Relaxed crystal structures

Cs2MgI2Cl2 (I4/mmm), relaxed in r2SCAN+rVV10:
{"group": "I4/mmm", "cell": {"a": 5.26, "c": 18.255}, "sites": [["Cs", "4e", 0, 0, 0.3693], ["Mg", "2a", 0, 0, 0], ["I", "4e", 0, 0, 0.1587], ["Cl", "4c", 0, 0.5, 0]]}

MgInCl3 (Pm-3m), relaxed in r2SCAN+rVV10:
{"group": "Pm-3m", "cell": {"a": 4.94}, "sites": [["In", "1a", 0, 0, 0], ["Mg", "1b", 0.5, 0.5, 0.5], ["Cl", "3c", 0, 0.5, 0.5]]}

MgInCl3 (Pnma), relaxed in r2SCAN+rVV10:
{"group": "Pnma", "cell": {"a": 8.949, "b": 3.699, "c": 14.636}, "sites": [["In", "4c", 0.4629, 0.25, 0.8242], ["Mg", "4c", 0.1601, 0.25, 0.0548], ["Cl", "4c", 0.2714, 0.25, 0.2065], ["Cl", "4c", 0.1771, 0.25, 0.5005], ["Cl", "4c", 0.0233, 0.25, 0.9018]]}

Mg3SnI6Cl2 (P-3m1), relaxed in r2SCAN+rVV10:
{"group": "P-3m1", "cell": {"a": 8.224, "c": 6.856}, "sites": [["Sn", "1a", 0, 0, 0], ["Mg", "3e", 0.5, 0, 0], ["I", "6i", 0.1751, 0.8249, 0.2628], ["Cl", "2d", "1/3", "2/3", 0.8294]]}

MgSn2Br4Cl2 (C2/m), relaxed in r2SCAN+rVV10:
{"group": "C2/m", "cell": {"a": 7.049, "b": 12.567, "c": 6.211, "beta": 83.14}, "sites": [["Mg", "2a", 0, 0, 0], ["Sn", "4g", 0, 0.3337, 0], ["Cl", "4i", 0.2746, 0, 0.2185], ["Br", "8j", 0.8268, 0.1524, 0.2625]]}

Mg3SnBr6Cl2 (P-3m1), relaxed in r2SCAN+rVV10:
{"group": "P-3m1", "cell": {"a": 7.834, "c": 6.161}, "sites": [["Sn", "1a", 0, 0, 0], ["Mg", "3e", 0.5, 0, 0], ["Br", "6i", 0.1794, 0.8206, 0.2568], ["Cl", "2d", "1/3", "2/3", 0.7944]]}

MgTiCl6 (R3), relaxed in r2SCAN+rVV10:
{"group": "R3", "cell": {"a": 6.158, "c": 17.275}, "sites": [["Mg", "3a", 0, 0, 0.3333], ["Ti", "3a", 0, 0, 0.666], ["Cl", "9b", 0.3623, 0.0171, 0.0784], ["Cl", "9b", 0.6512, 0.0154, 0.9203]]}

MgZrBr4Cl2 (C2), relaxed in r2SCAN+rVV10:
{"group": "C2", "cell": {"a": 6.642, "b": 11.183, "c": 6.605, "beta": 109.1}, "sites": [["Mg", "2a", 0, 0.164, 0], ["Zr", "2a", 0, 0.8359, 0], ["Cl", "4c", 0.2112, 0.9995, 0.2272], ["Br", "4c", 0.2546, 0.3294, 0.2419], ["Br", "4c", 0.2519, 0.6747, 0.2456]]}

MgTiCl6 (R-3), relaxed in r2SCAN+rVV10:
{"group": "R-3", "cell": {"a": 6.061, "c": 16.58}, "sites": [["Ti", "3a", 0, 0, 0], ["Mg", "3b", 0, 0, 0.5], ["Cl", "18f", 0.3164, 0.9979, 0.0809]]}

MgTeCl6 (R3), relaxed in r2SCAN+rVV10:
{"group": "R3", "cell": {"a": 6.401, "c": 17.704}, "sites": [["Mg", "3a", 0, 0, 0.3333], ["Te", "3a", 0, 0, 0.6663], ["Cl", "9b", 0.3476, 0.994, 0.0811], ["Cl", "9b", 0.6453, 0.9919, 0.9185]]}

MgTeCl6 (P-31c), relaxed in r2SCAN+rVV10:
{"group": "P-31c", "cell": {"a": 6.402, "c": 11.786}, "sites": [["Mg", "2a", 0, 0, 0.25], ["Te", "2c", "1/3", "2/3", 0.25], ["Cl", "12i", 0.3126, 0.3265, 0.3721]]}

MgTeCl6 (R-3), relaxed in r2SCAN+rVV10:
{"group": "R-3", "cell": {"a": 6.453, "c": 35.247}, "sites": [["Mg", "6c", 0, 0, 0.3335], ["Te", "6c", 0, 0, 0.0888], ["Cl", "18f", 0.3659, 0.0007, 0.0399], ["Cl", "18f", 0.6891, -0.0079, 0.1242]]}

MgTeCl6 (P-31m), relaxed in r2SCAN+rVV10:
{"group": "P-31m", "cell": {"a": 6.437, "c": 11.924}, "sites": [["Mg", "2c", "1/3", "2/3", 0], ["Te", "2e", 0, 0, 0.2636], ["Cl", "6k", 0.3647, 0, 0.1181], ["Cl", "6k", 0.6914, 0, 0.3675]]}
